Relaxed structures from a DFT study of these cases:
- ethanol adsorbed on Cu2O(100) with 5.6 bridging OH per nm² (a model of copper's native oxide)
- the reaction EtOH → OEt* + H* (by O-H scission; EtOH = ethanol) on Cu2O(100) with 5.6 bridging OH per nm² (a model of copper's native oxide)
- the reaction OH* + EtOH → OEt* + H2O (EtOH = ethanol) on Cu2O(100) with 5.6 bridging OH per nm² (a model of copper's native oxide)

They can include metastable forms and reference structures, such as a clean host or a free molecule. Learned potentials proposed many of the starting structures, and made any amorphous part.

A slab (C2Cu64H22O41), relaxed in r2SCAN+rVV10 with the first 56 atoms held:
129
Lattice="11.9648 0 0 0 11.9648 0 0 0 27.5" pbc="T T F"
H 2.984 0.804 6.008
H 8.967 0.816 6.012
H 5.975 3.802 6.002
H 11.955 3.81 6.005
H 2.991 6.791 6.003
H 8.97 6.787 6
H -0.001 9.783 6.015
H 5.982 9.79 6.003
O 5.976 2.989 6.521
O 11.957 2.994 6.521
O 2.989 5.976 6.522
O 8.971 5.975 6.521
O 5.98 8.975 6.521
O 11.962 8.967 6.53
O 2.984 11.954 6.526
O 8.966 11.963 6.525
Cu 1.565 0.014 7.71
Cu 4.402 0.014 7.711
Cu 7.549 0.019 7.712
Cu 10.384 0.017 7.71
Cu 1.411 3.013 7.706
Cu 4.558 3.011 7.706
Cu 7.394 3.013 7.707
Cu 10.54 3.014 7.707
Cu 1.57 6.001 7.706
Cu 4.406 5.999 7.708
Cu 7.552 5.999 7.706
Cu 10.388 6.001 7.708
Cu 1.416 8.988 7.714
Cu 4.563 8.997 7.706
Cu 7.397 8.995 7.708
Cu 10.542 8.988 7.713
O 5.975 0.001 8.656
O 2.984 2.988 8.651
O 8.967 2.99 8.653
O 5.98 5.982 8.652
O 11.962 5.983 8.652
O 2.992 8.972 8.655
O 8.968 8.971 8.656
O 11.957 11.963 8.655
Cu 2.983 1.487 9.714
Cu 5.978 1.505 9.71
Cu 8.969 1.488 9.714
Cu 11.958 1.503 9.708
Cu 2.985 4.491 9.708
Cu 5.98 4.481 9.716
Cu 8.97 4.493 9.71
Cu 11.96 4.482 9.714
Cu 2.989 7.469 9.715
Cu 5.978 7.486 9.708
Cu 8.969 7.469 9.718
Cu 11.961 7.485 9.71
Cu 2.986 10.476 9.71
Cu 5.977 10.464 9.717
Cu 8.969 10.476 9.71
Cu 11.958 10.46 9.715
O 0.002 2.988 10.791
O 6 2.99 10.792
O 3.009 5.977 10.788
O 8.947 5.978 10.792
O 5.964 8.971 10.793
O 11.951 8.972 10.794
O 3.013 11.961 10.789
O 8.939 11.962 10.787
Cu 1.512 0.014 11.844
Cu 10.444 0.019 11.836
Cu 1.503 5.965 11.836
Cu 10.463 5.962 11.833
Cu 1.51 2.991 11.854
Cu 4.517 3.004 11.872
Cu 7.481 3.003 11.883
Cu 10.483 2.995 11.888
Cu 4.476 5.98 11.895
Cu 7.471 5.982 11.889
Cu 1.474 8.964 11.88
Cu 4.482 8.95 11.881
Cu 7.451 8.955 11.875
Cu 10.449 8.962 11.861
Cu 4.495 11.955 11.876
Cu 7.468 11.956 11.886
O 11.958 0.052 12.873
O 3.016 3.019 12.928
O 0.003 5.93 12.887
O 2.981 8.933 12.942
O 8.951 8.95 12.933
O 8.976 3.007 12.951
O 5.974 5.983 12.957
O 5.98 11.955 12.961
Cu 0.07 4.306 13.784
Cu 11.936 7.534 13.803
Cu 11.918 10.43 13.795
Cu 3.013 1.431 13.853
Cu 9.018 1.429 13.885
Cu 0.041 1.592 13.867
Cu 5.985 1.572 13.892
Cu 5.978 4.416 13.903
Cu 2.867 4.585 13.884
Cu 9.14 4.564 13.913
Cu 2.812 7.366 13.892
Cu 9.127 7.392 13.897
Cu 5.979 7.547 13.908
Cu 5.981 10.377 13.898
Cu 2.974 10.527 13.857
Cu 9.012 10.533 13.866
O 11.802 8.989 14.935
O 2.94 0 15.022
O 9.016 11.958 15.047
O 0.178 2.967 15.11
O 5.943 2.992 15.075
O 2.619 5.968 15.117
O 9.262 5.983 15.075
O 5.937 8.964 15.089
H 1.088 2.91 15.435
H 10.138 5.996 15.505
H 6.745 2.995 15.612
H 6.742 8.962 15.622
H 9.838 11.95 15.554
H 3.733 11.95 15.573
H 3.352 5.989 15.744
H 0.793 5.844 15.988
H 1.653 8.972 15.96
C 0.572 9.034 16.163
H 11.808 4.687 16.286
O 11.873 5.651 16.346
H 0.586 11.181 16.339
H 0.288 8.157 16.754
C 0.255 10.309 16.913
H 11.145 10.381 17.095
H 0.768 10.326 17.877
